Relaxed structures from a DFT study of Ti on Mg's site in MgO (Fm-3m)

They can include metastable forms and reference structures, such as a clean host or a free molecule. Learned potentials proposed many of the starting structures, and made any amorphous part.

A periodic cell (Mg79O80Ti, charge +2), relaxed in HSE06:
160
Lattice="4.2019 8.4039 -8.4039 8.4039 8.4039 4.2019 8.4039 -8.4039 4.2019" pbc="T T T"
Mg 4.201 6.263 -6.264
O 6.289 6.316 -6.316
Mg 6.341 8.404 -6.264
O 8.412 2.087 -4.202
Mg 10.465 2.142 -4.202
O 2.1 4.202 -4.202
Mg 4.201 4.196 -4.195
O 6.299 4.203 -4.205
Mg 8.396 4.209 -4.203
O 10.519 4.193 -4.203
O 4.201 6.318 -4.211
Mg 6.306 6.299 -4.195
O 8.401 6.304 -4.208
Mg 10.503 6.312 -4.204
O 6.286 8.404 -4.214
Mg 8.41 8.404 -4.2
O 10.501 8.404 -4.207
O 8.401 10.504 -4.208
Mg 10.503 10.497 -4.204
O 10.519 12.615 -4.203
O 12.605 0 -2.228
Mg 6.302 0 -2.101
O 8.415 0 -2.118
Mg 10.466 0 -2.062
O 2.087 2.089 -2.088
Mg 4.208 2.106 -2.104
O 6.302 2.1 -2.101
Mg 8.397 2.106 -2.098
O 10.518 2.089 -2.114
Mg 12.605 2.142 -2.062
O 14.693 2.089 -2.114
O 4.199 4.202 -2.098
Mg 6.302 4.202 -2.101
O 8.406 4.202 -2.104
Mg 10.5 4.211 -2.098
O 12.604 4.193 -2.116
Mg 14.709 4.211 -2.097
O 6.302 6.305 -2.101
Mg 8.403 6.301 -2.109
O 10.502 6.303 -2.102
Mg 12.603 6.312 -2.099
O 14.705 6.303 -2.099
Mg 16.799 6.3 -2.104
Mg 6.302 8.404 -2.101
O 8.4 8.404 -2.111
Mg 10.506 8.404 -2.11
O 12.6 8.404 -2.097
Mg 14.697 8.404 -2.103
O 16.817 8.404 -2.083
Mg 8.403 10.508 -2.109
O 10.502 10.505 -2.102
Mg 12.603 10.497 -2.099
O 14.705 10.505 -2.099
Mg 16.799 10.509 -2.104
Mg 10.5 12.598 -2.098
O 12.604 12.615 -2.116
Mg 14.709 12.598 -2.097
Mg 8.404 8.404 -0.053
Mg 6.31 -2.103 0
O 8.41 -2.1 -0.003
Mg 10.501 -2.104 0.008
Ti -0.001 0.001 0
O 1.973 0.001 0
Mg 4.255 0 0
O 6.312 0 -0.003
Mg 8.401 0 0.007
O 10.522 0 -0.01
Mg 2.14 2.142 0
O 4.192 2.087 0
Mg 6.31 2.104 0
O 8.41 2.101 -0.003
Mg 10.501 2.105 0.008
O 12.605 2.087 -0.009
Mg 14.709 2.106 0.006
Mg 4.208 4.209 0.001
O 6.306 4.203 0.003
Mg 8.404 4.196 -0.007
O 10.504 4.202 0
Mg 12.605 4.209 0.007
O 14.703 4.202 -0.003
Mg 16.8 4.196 -0.001
Mg 6.299 6.299 -0.006
O 8.403 6.318 0.009
Mg 10.507 6.3 -0.008
O 12.599 6.304 0.003
Mg 14.698 6.301 0
O 16.816 6.318 0
Mg 18.869 6.263 0
O 10.486 8.404 0.01
Mg 12.607 8.404 -0.007
O 14.696 8.404 0.003
Mg 16.754 8.404 0
O 19.035 8.404 0
Mg 10.507 10.509 -0.008
O 12.599 10.504 0.003
Mg 14.698 10.508 0
Mg 12.605 0 0.053
O 4.201 -4.201 2.101
Mg 6.3 -4.193 2.097
O 8.405 -4.21 2.116
Mg 10.509 -4.193 2.098
Mg 4.209 -2.104 2.104
O 6.303 -2.1 2.099
Mg 8.405 -2.092 2.099
O 10.507 -2.1 2.102
Mg 12.605 -2.103 2.109
O 4.191 0 2.083
Mg 6.311 0 2.103
O 8.409 0 2.098
Mg 10.502 0 2.11
O 12.609 0 2.111
Mg 4.209 2.105 2.104
O 6.303 2.101 2.099
Mg 8.405 2.093 2.099
O 10.507 2.101 2.102
Mg 12.605 2.104 2.109
O 14.706 2.1 2.101
O 4.201 4.202 2.101
Mg 6.3 4.194 2.097
O 8.405 4.211 2.116
Mg 10.509 4.194 2.098
O 12.602 4.203 2.104
Mg 14.706 4.202 2.101
O 16.81 4.203 2.098
O 6.316 6.316 2.115
Mg 8.403 6.263 2.062
O 10.491 6.316 2.114
Mg 12.612 6.299 2.098
O 14.706 6.305 2.101
Mg 16.801 6.299 2.104
O 18.922 6.316 2.088
Mg 10.543 8.404 2.062
O 12.593 8.404 2.118
O 8.403 8.404 2.228
O 8.403 -6.429 4.202
O 10.489 -4.21 4.203
Mg 8.403 -4.146 4.202
O 8.403 -2.093 4.202
Mg 10.506 -2.092 4.204
O 12.608 -2.1 4.208
Mg 8.403 0 4.202
O 10.508 0 4.207
Mg 12.599 0 4.2
O 14.723 0 4.214
O 8.403 2.094 4.202
Mg 10.506 2.093 4.204
O 12.608 2.101 4.208
Mg 14.703 2.106 4.196
O 16.807 2.087 4.211
Mg 8.403 4.147 4.202
O 10.489 4.211 4.203
Mg 12.612 4.196 4.203
O 14.71 4.202 4.205
Mg 16.808 4.209 4.195
Mg 10.543 6.263 4.202
O 12.596 6.318 4.202
O 8.403 6.43 4.202
Mg 14.667 0 6.265
O 14.72 2.089 6.317
Mg 16.807 2.142 6.264

A periodic cell (Mg79O80Ti, charge +1, net moment 1 μB), relaxed in HSE06:
160
Lattice="4.2019 8.4039 -8.4039 8.4039 8.4039 4.2019 8.4039 -8.4039 4.2019" pbc="T T T"
Mg 4.201 6.284 -6.264
O 6.297 6.309 -6.308
Mg 8.41 6.302 -6.298
Mg 6.324 8.404 -6.281
Mg 8.41 10.507 -6.298
O 8.402 2.098 -4.203
Mg 10.466 2.12 -4.202
O 2.1 4.202 -4.202
Mg 4.201 4.199 -4.196
O 6.3 4.204 -4.203
Mg 8.398 4.206 -4.202
O 10.514 4.191 -4.203
O 4.201 6.307 -4.2
Mg 6.306 6.302 -4.196
O 8.404 6.302 -4.204
Mg 10.505 6.306 -4.202
O 6.299 8.404 -4.203
Mg 8.409 8.404 -4.199
O 10.504 8.404 -4.203
O 8.404 10.507 -4.204
Mg 10.505 10.503 -4.202
O 10.514 12.617 -4.203
Mg 6.302 0 -2.101
O 8.404 0 -2.104
Mg 10.483 0 -2.079
O 12.605 0 -2.113
O 2.095 2.096 -2.095
Mg 4.207 2.103 -2.104
O 6.302 2.101 -2.101
Mg 8.397 2.103 -2.097
O 10.51 2.096 -2.107
Mg 12.605 2.12 -2.062
O 14.7 2.096 -2.106
O 4.2 4.201 -2.098
Mg 6.302 4.202 -2.101
O 8.405 4.201 -2.103
Mg 10.502 4.204 -2.099
O 12.605 4.191 -2.111
Mg 14.708 4.204 -2.098
O 6.302 6.303 -2.101
Mg 8.404 6.302 -2.104
O 10.505 6.301 -2.103
Mg 12.605 6.306 -2.101
O 14.704 6.301 -2.102
Mg 6.302 8.404 -2.101
O 8.404 8.404 -2.104
Mg 10.507 8.404 -2.105
O 12.604 8.404 -2.101
Mg 14.702 8.404 -2.103
O 16.807 8.404 -2.098
Mg 8.404 10.506 -2.104
O 10.505 10.508 -2.103
Mg 12.605 10.503 -2.101
O 14.704 10.508 -2.102
Mg 10.502 12.604 -2.099
O 12.605 12.617 -2.111
Mg 14.708 12.604 -2.098
Mg 6.306 -2.102 0.001
O 8.405 -2.102 0.001
Mg 10.5 -2.102 0.007
Ti -0.001 0 0
O 2.089 0 0
Mg 4.224 0 0.001
O 6.306 0 0.001
Mg 8.4 0 0.005
O 10.507 0 0
Mg 12.604 0 0.023
Mg 2.139 2.12 0
O 4.203 2.098 0.001
Mg 6.306 2.103 0.001
O 8.405 2.103 0.001
Mg 10.5 2.103 0.007
O 12.604 2.098 0.002
Mg 14.71 2.103 0.006
Mg 4.207 4.206 0
O 6.305 4.204 0.002
Mg 8.403 4.199 -0.005
O 10.504 4.202 0
Mg 12.605 4.206 0.006
O 14.704 4.201 -0.001
Mg 16.802 4.199 0
Mg 6.299 6.302 -0.006
O 8.404 6.307 -0.001
Mg 10.509 6.302 -0.007
O 12.603 6.302 -0.001
Mg 14.703 6.302 -0.001
O 16.806 6.307 -0.001
Mg 18.87 6.284 0
Mg 8.404 8.404 -0.023
O 10.501 8.404 0
Mg 12.608 8.404 -0.005
O 14.703 8.404 0
Mg 16.785 8.404 -0.001
O 18.92 8.404 0
Mg 10.509 10.507 -0.007
O 12.603 10.507 -0.001
Mg 14.703 10.506 -0.001
O 4.201 -4.202 2.101
Mg 6.301 -4.199 2.098
O 8.404 -4.212 2.111
Mg 10.507 -4.199 2.099
O 6.304 -2.103 2.102
Mg 8.403 -2.098 2.102
O 10.503 -2.103 2.103
Mg 12.604 -2.102 2.105
O 4.201 0 2.098
Mg 6.306 0 2.104
O 8.404 0 2.101
Mg 10.502 0 2.105
O 12.605 0 2.104
O 6.304 2.104 2.102
Mg 8.403 2.099 2.102
O 10.503 2.104 2.103
Mg 12.604 2.103 2.105
O 14.706 2.101 2.101
O 4.201 4.202 2.101
Mg 6.301 4.2 2.098
O 8.404 4.213 2.111
Mg 10.507 4.2 2.099
O 12.604 4.204 2.104
Mg 14.706 4.202 2.101
O 16.809 4.204 2.099
O 6.308 6.309 2.107
Mg 8.404 6.284 2.062
O 10.499 6.309 2.107
Mg 12.611 6.302 2.098
O 14.706 6.303 2.101
Mg 16.801 6.302 2.105
O 18.914 6.309 2.095
O 8.404 8.404 2.113
Mg 10.526 8.404 2.079
O 12.604 8.404 2.104
O 8.403 -6.39 4.202
Mg 8.403 -4.178 4.202
O 10.494 -4.212 4.203
O 8.403 -2.101 4.202
Mg 10.504 -2.098 4.202
O 12.604 -2.102 4.204
Mg 8.403 0 4.202
O 10.504 0 4.203
Mg 12.6 0 4.199
O 14.709 0 4.203
O 8.403 2.102 4.202
Mg 10.504 2.099 4.202
O 12.604 2.103 4.204
Mg 14.703 2.103 4.196
O 16.808 2.098 4.201
Mg 8.403 4.178 4.202
O 10.494 4.213 4.203
Mg 12.611 4.199 4.202
O 14.709 4.201 4.204
Mg 16.807 4.206 4.197
Mg 10.543 6.284 4.202
O 12.607 6.307 4.203
O 8.403 6.391 4.202
Mg 12.599 -2.102 6.299
Mg 14.685 0 6.281
Mg 12.599 2.103 6.299
O 14.712 2.096 6.309
Mg 16.807 2.12 6.264

A periodic cell (Mg79O80Ti, net moment 2 μB), relaxed in HSE06:
160
Lattice="4.2019 8.4039 -8.4039 8.4039 8.4039 4.2019 8.4039 -8.4039 4.2019" pbc="T T T"
Mg 4.189 6.3 -6.291
Mg 8.408 6.304 -6.297
Mg 6.306 8.417 -6.291
O 6.297 6.308 -6.247
Mg 12.593 0.013 -4.206
O 8.402 2.103 -4.202
Mg 10.501 2.104 -4.202
O 12.6 2.108 -4.202
O 2.1 4.203 -4.203
Mg 4.201 4.202 -4.2
O 6.302 4.199 -4.197
Mg 8.402 4.203 -4.2
O 10.503 4.203 -4.202
Mg 12.604 4.204 -4.202
O 4.195 6.303 -4.196
Mg 6.301 6.304 -4.189
O 8.406 6.304 -4.197
Mg 10.505 6.304 -4.2
O 12.606 6.304 -4.201
O 6.302 8.41 -4.196
Mg 8.403 8.404 -4.2
O 10.503 8.404 -4.202
O 8.403 10.505 -4.202
Mg 10.503 10.504 -4.202
O 12.601 10.501 -4.202
O 10.5 12.603 -4.203
Mg 12.6 12.601 -4.202
O 12.549 14.712 -4.197
Mg 6.304 0.001 -2.1
O 8.403 0.002 -2.101
Mg 10.502 0.001 -2.102
O 12.605 0 -2.102
O 2.101 2.107 -2.105
Mg 4.201 2.103 -2.1
O 6.302 2.101 -2.1
Mg 8.403 2.102 -2.101
O 10.504 2.101 -2.102
Mg 12.605 2.103 -2.101
O 14.706 2.108 -2.096
O 4.201 4.203 -2.1
Mg 6.302 4.201 -2.1
O 8.403 4.202 -2.101
Mg 10.504 4.201 -2.102
O 12.605 4.203 -2.102
Mg 14.706 4.204 -2.099
O 6.301 6.304 -2.1
Mg 8.403 6.304 -2.101
O 10.505 6.303 -2.102
Mg 12.607 6.304 -2.102
O 14.708 6.304 -2.102
O 8.404 8.405 -2.101
Mg 10.504 8.406 -2.102
O 12.605 8.404 -2.102
Mg 14.706 8.403 -2.1
Mg 8.404 10.505 -2.101
O 10.504 10.506 -2.102
Mg 12.605 10.504 -2.102
O 14.706 10.501 -2.097
Mg 10.502 12.606 -2.102
O 12.606 12.607 -2.102
Mg 14.706 12.601 -2.096
Mg 6.315 -2.101 0
O 8.404 -2.101 0.001
Mg 10.501 -2.101 0.002
Mg 4.207 0.006 0
O 6.307 0.004 0.001
Mg 8.404 0.002 0
O 10.504 0 -0.001
Mg 12.605 0.001 0.002
O 2.095 0.058 0.005
Mg 2.1 2.115 0.001
O 4.205 2.107 0
Mg 6.304 2.103 0
O 8.404 2.103 0
Mg 10.504 2.099 -0.003
O 12.605 2.102 0
Mg 14.706 2.104 0.003
Mg 4.203 4.204 0
O 6.303 4.203 0
Mg 8.403 4.203 -0.002
O 10.505 4.197 -0.006
Mg 12.606 4.202 -0.002
O 14.707 4.203 0.001
Mg 16.806 4.201 0
Mg 6.302 6.303 -0.002
O 8.4 6.303 -0.005
Mg 10.506 6.303 -0.013
O 12.611 6.304 -0.006
Mg 14.709 6.304 -0.002
O 16.807 6.304 -0.001
Mg 18.895 6.304 0
Mg 8.405 8.404 -0.002
O 10.505 8.408 -0.005
Mg 12.605 8.405 -0.002
O 14.706 8.404 0.001
Mg 16.806 8.407 0
O 18.902 8.41 -0.001
Mg 10.505 10.507 -0.002
O 12.605 10.505 0
Mg 14.706 10.504 0.002
O 10.51 6.299 2.045
O 4.2 -4.2 2.101
Mg 6.304 -4.201 2.102
O 8.404 -4.201 2.101
Mg 10.504 -4.2 2.1
O 6.307 -2.1 2.106
Mg 8.404 -2.1 2.103
O 10.503 -2.1 2.102
Mg 12.603 -2.1 2.102
O 4.201 -0.001 2.1
Mg 6.304 0 2.101
O 8.404 0 2.101
Mg 10.504 -0.001 2.099
O 12.605 0 2.102
Mg 14.706 0.002 2.102
Mg 4.202 2.104 2.101
O 6.302 2.102 2.101
Mg 8.403 2.099 2.101
O 10.504 2.095 2.095
Mg 12.606 2.1 2.101
O 14.707 2.102 2.102
Mg 6.301 4.203 2.101
O 8.404 4.204 2.102
Mg 10.501 4.19 2.089
O 12.605 4.203 2.102
Mg 14.708 4.202 2.101
O 16.807 4.202 2.101
O 6.298 6.304 2.096
Mg 8.398 6.303 2.095
Mg 12.618 6.307 2.089
O 14.713 6.304 2.096
Mg 16.807 6.304 2.101
O 18.902 6.303 2.105
O 8.405 8.403 2.101
Mg 10.504 8.41 2.096
O 12.604 8.404 2.102
O 10.504 -4.199 4.202
Mg 10.504 -2.1 4.202
O 12.605 -2.1 4.201
Mg 8.402 -0.001 4.202
O 10.504 -0.002 4.202
Mg 12.607 -0.001 4.202
O 14.708 0 4.202
Mg 10.505 2.088 4.201
O 12.611 2.095 4.202
Mg 14.709 2.099 4.202
O 16.808 2.1 4.202
O 10.509 4.145 4.197
Mg 12.617 4.19 4.206
O 14.713 4.197 4.203
Mg 16.809 4.201 4.202
Ti 10.504 6.304 4.202
O 12.662 6.299 4.197
O 12.605 -4.201 6.303
Mg 12.605 -2.1 6.301
O 12.604 0 6.303
Mg 14.704 0 6.302
Mg 12.605 2.099 6.303
O 14.706 2.102 6.303
Mg 16.808 2.104 6.302

A periodic cell (Mg79O80Ti, charge +2), relaxed in DD-r2SCAN (33.3% exact exchange):
160
Lattice="4.1658 8.3316 -8.3316 8.3316 8.3316 4.1658 8.3316 -8.3316 4.1658" pbc="T T T"
O 6.235 6.261 -6.262
Mg 4.165 6.207 -6.208
Mg 6.288 8.332 -6.209
O 8.34 2.069 -4.165
Mg 10.373 2.124 -4.166
O 2.082 4.166 -4.165
Mg 4.165 4.159 -4.158
O 6.245 4.167 -4.168
Mg 8.324 4.172 -4.166
O 10.428 4.157 -4.167
Mg 6.252 6.244 -4.158
O 8.328 6.25 -4.171
O 4.165 6.262 -4.174
Mg 10.413 6.257 -4.167
O 6.232 8.332 -4.176
Mg 8.338 8.332 -4.163
O 10.411 8.332 -4.17
O 8.328 10.414 -4.171
Mg 10.413 10.407 -4.167
O 10.428 12.506 -4.167
O 12.497 0 -2.204
Mg 6.248 0 -2.082
O 8.342 0 -2.098
O 2.069 2.071 -2.069
Mg 4.172 2.088 -2.086
O 6.248 2.081 -2.082
Mg 8.324 2.088 -2.079
O 10.427 2.071 -2.096
O 14.567 2.071 -2.096
O 4.162 4.165 -2.079
Mg 6.248 4.166 -2.082
O 8.334 4.165 -2.086
Mg 10.409 4.174 -2.08
O 12.496 4.157 -2.097
Mg 14.583 4.174 -2.078
Mg 8.331 6.247 -2.09
O 10.412 6.249 -2.084
O 14.579 6.249 -2.08
Mg 16.655 6.245 -2.086
O 6.248 6.25 -2.082
Mg 12.495 6.257 -2.081
Mg 6.248 8.332 -2.082
O 8.328 8.332 -2.092
Mg 10.416 8.332 -2.091
O 12.492 8.332 -2.079
Mg 14.571 8.332 -2.085
O 16.672 8.332 -2.065
Mg 8.331 10.417 -2.09
O 10.412 10.415 -2.084
Mg 12.495 10.407 -2.081
O 14.579 10.415 -2.08
Mg 16.655 10.418 -2.086
Mg 10.409 12.489 -2.08
O 12.496 12.506 -2.097
Mg 14.583 12.489 -2.078
Mg 10.374 0 -2.042
Mg 12.497 2.124 -2.042
Mg 8.331 8.332 -0.05
Mg 6.255 -2.085 0
O 8.337 -2.082 -0.002
Mg 10.41 -2.087 0.008
Ti -0.001 0 0
O 1.96 0 0
Mg 4.216 0 0.001
O 6.257 0 -0.003
Mg 8.328 0 0.007
O 10.431 0 -0.009
Mg 2.123 2.124 0.001
O 4.157 2.069 0
Mg 6.255 2.085 0
O 8.337 2.082 -0.002
Mg 10.41 2.087 0.008
O 12.497 2.069 -0.008
Mg 14.583 2.088 0.007
Mg 4.172 4.172 0.001
O 6.251 4.167 0.003
Mg 8.331 4.159 -0.007
O 10.414 4.166 0
Mg 12.496 4.172 0.007
O 14.576 4.165 -0.002
Mg 16.656 4.159 0
Mg 6.245 6.244 -0.006
Mg 10.417 6.245 -0.008
O 12.491 6.25 0.003
Mg 14.572 6.247 0.001
Mg 18.705 6.207 0
O 8.331 6.262 0.009
O 16.671 6.262 0
O 10.397 8.332 0.01
Mg 12.499 8.332 -0.006
O 14.57 8.332 0.004
Mg 16.612 8.332 0
O 18.867 8.332 0
Mg 10.417 10.418 -0.008
O 12.491 10.414 0.003
Mg 14.572 10.417 0.001
Mg 12.496 0 0.051
Mg 8.331 6.207 2.043
Mg 10.453 8.332 2.043
O 4.165 -4.166 2.083
Mg 6.245 -4.157 2.079
O 8.332 -4.174 2.097
Mg 10.418 -4.157 2.08
Mg 4.173 -2.087 2.087
O 6.249 -2.083 2.081
Mg 8.332 -2.075 2.082
O 10.416 -2.083 2.084
Mg 12.497 -2.085 2.091
O 4.156 0 2.066
Mg 6.257 0 2.086
O 8.336 0 2.08
Mg 10.412 0 2.092
O 12.5 0 2.093
Mg 4.173 2.087 2.087
O 6.249 2.083 2.081
Mg 8.332 2.075 2.082
O 10.416 2.083 2.084
Mg 12.497 2.085 2.091
O 14.58 2.081 2.083
O 4.165 4.166 2.083
Mg 6.245 4.157 2.079
O 8.332 4.174 2.097
Mg 10.418 4.157 2.08
O 12.494 4.167 2.087
Mg 14.58 4.166 2.083
O 16.665 4.167 2.08
Mg 12.504 6.244 2.08
Mg 16.656 6.244 2.087
O 6.261 6.261 2.097
O 10.401 6.261 2.096
O 14.58 6.25 2.083
O 18.759 6.261 2.07
O 12.486 8.332 2.099
O 8.331 8.332 2.205
O 8.331 -6.37 4.166
O 10.4 -4.174 4.167
Mg 8.331 -4.114 4.166
O 8.331 -2.076 4.166
Mg 10.415 -2.075 4.168
O 12.499 -2.082 4.172
Mg 8.331 0 4.166
O 10.417 0 4.171
Mg 12.49 0 4.164
O 14.596 0 4.177
O 8.331 2.076 4.166
Mg 10.415 2.075 4.168
O 12.499 2.082 4.172
Mg 14.576 2.088 4.159
O 16.663 2.069 4.175
Mg 8.331 4.114 4.166
O 10.4 4.174 4.167
Mg 12.504 4.159 4.167
O 14.583 4.165 4.169
Mg 16.663 4.172 4.159
Mg 10.454 6.207 4.166
O 12.488 6.262 4.166
O 8.331 6.37 4.166
Mg 14.54 0 6.21
Mg 16.663 2.124 6.209
O 14.593 2.071 6.262

A periodic cell (Mg79O80Ti, charge +1, net moment 1 μB), relaxed in DD-r2SCAN (33.3% exact exchange):
160
Lattice="4.1658 8.3316 -8.3316 8.3316 8.3316 4.1658 8.3316 -8.3316 4.1658" pbc="T T T"
O 6.242 6.254 -6.254
Mg 4.165 6.228 -6.209
Mg 8.338 6.247 -6.244
Mg 6.272 8.332 -6.225
Mg 8.338 10.416 -6.244
O 8.329 2.08 -4.166
Mg 10.375 2.104 -4.166
O 2.082 4.166 -4.165
Mg 4.165 4.162 -4.16
O 6.246 4.167 -4.167
Mg 8.325 4.17 -4.165
O 10.423 4.156 -4.166
Mg 6.252 6.247 -4.159
O 8.332 6.247 -4.167
O 4.164 6.252 -4.163
Mg 10.415 6.251 -4.165
O 6.246 8.332 -4.166
Mg 8.337 8.332 -4.162
O 10.414 8.332 -4.166
O 8.332 10.416 -4.167
Mg 10.415 10.412 -4.165
O 10.423 12.507 -4.166
Mg 6.248 0 -2.082
O 8.332 0 -2.085
Mg 10.39 0 -2.059
O 12.497 0 -2.091
O 2.077 2.078 -2.077
Mg 4.172 2.084 -2.086
O 6.248 2.083 -2.082
Mg 8.325 2.084 -2.079
O 10.42 2.078 -2.088
O 14.574 2.078 -2.088
O 4.164 4.164 -2.08
Mg 6.248 4.166 -2.082
O 8.332 4.164 -2.085
Mg 10.411 4.168 -2.081
O 12.496 4.156 -2.091
Mg 14.582 4.168 -2.08
O 6.248 6.249 -2.082
Mg 8.332 6.248 -2.086
O 10.415 6.246 -2.084
O 14.578 6.246 -2.083
Mg 12.497 6.251 -2.083
Mg 6.248 8.332 -2.082
O 8.331 8.332 -2.085
Mg 10.417 8.332 -2.087
O 12.496 8.332 -2.083
Mg 14.576 8.332 -2.085
O 16.662 8.332 -2.08
Mg 8.332 10.416 -2.086
O 10.415 10.417 -2.084
Mg 12.497 10.412 -2.083
O 14.578 10.417 -2.083
Mg 10.411 12.495 -2.081
O 12.496 12.507 -2.091
Mg 14.582 12.495 -2.08
Mg 12.496 2.104 -2.043
Mg 6.252 -2.084 0.001
O 8.333 -2.084 0.001
Mg 10.41 -2.084 0.007
Ti -0.001 0 0
O 2.074 0 0.001
Mg 4.187 0 0.001
O 6.251 0 0.001
Mg 8.327 0 0.006
O 10.416 0 0.001
Mg 12.496 0 0.022
Mg 2.121 2.104 0.001
O 4.167 2.08 0.001
Mg 6.252 2.084 0.001
O 8.333 2.084 0.001
Mg 10.41 2.084 0.007
O 12.496 2.08 0.002
Mg 14.583 2.084 0.007
Mg 4.171 4.17 0
O 6.251 4.167 0.002
Mg 8.331 4.162 -0.005
O 10.414 4.166 0
Mg 12.497 4.17 0.006
O 14.577 4.164 -0.001
Mg 16.657 4.162 0
Mg 6.245 6.247 -0.006
Mg 10.418 6.247 -0.006
O 12.495 6.247 0
Mg 14.576 6.248 0
Mg 18.706 6.228 0
O 8.332 6.252 -0.002
O 16.661 6.252 0
Mg 8.332 8.332 -0.022
O 10.412 8.332 0
Mg 12.5 8.332 -0.005
O 14.577 8.332 0
Mg 16.641 8.332 0
O 18.754 8.332 0
Mg 10.418 10.416 -0.006
O 12.495 10.416 0
Mg 14.576 10.416 0
Mg 8.331 6.228 2.044
O 4.165 -4.166 2.083
Mg 6.246 -4.163 2.08
O 8.332 -4.175 2.092
Mg 10.417 -4.163 2.081
O 6.25 -2.085 2.084
Mg 8.331 -2.08 2.084
O 10.413 -2.085 2.085
Mg 12.496 -2.084 2.087
O 4.166 0 2.081
Mg 6.252 0 2.086
O 8.332 0 2.084
Mg 10.411 0 2.087
O 12.496 0 2.086
O 6.25 2.085 2.084
Mg 8.331 2.08 2.084
O 10.413 2.085 2.085
Mg 12.496 2.084 2.087
O 14.58 2.083 2.083
O 4.165 4.166 2.083
Mg 6.246 4.163 2.08
O 8.332 4.176 2.092
Mg 10.417 4.163 2.081
O 12.495 4.167 2.086
Mg 14.58 4.166 2.083
O 16.664 4.167 2.081
Mg 12.503 6.247 2.08
O 14.58 6.249 2.083
Mg 16.656 6.247 2.087
O 6.254 6.254 2.089
O 10.408 6.254 2.089
O 18.751 6.254 2.078
O 8.331 8.332 2.092
Mg 10.437 8.332 2.06
O 12.496 8.332 2.086
O 8.331 -6.327 4.166
O 10.405 -4.175 4.167
Mg 8.331 -4.144 4.166
O 8.331 -2.084 4.166
Mg 10.413 -2.08 4.166
O 12.496 -2.084 4.168
Mg 8.331 0 4.166
O 10.414 0 4.167
Mg 12.491 0 4.163
O 14.582 0 4.167
O 8.331 2.084 4.166
Mg 10.413 2.08 4.166
O 12.496 2.084 4.168
Mg 14.576 2.084 4.16
O 16.663 2.08 4.164
Mg 8.331 4.144 4.166
O 10.405 4.176 4.167
Mg 12.502 4.162 4.166
O 14.582 4.164 4.168
Mg 16.663 4.17 4.161
Mg 10.453 6.228 4.167
O 8.331 6.327 4.166
O 12.499 6.252 4.167
Mg 12.49 -2.084 6.245
Mg 14.556 0 6.226
Mg 12.49 2.084 6.245
Mg 16.663 2.104 6.21
O 14.585 2.078 6.255
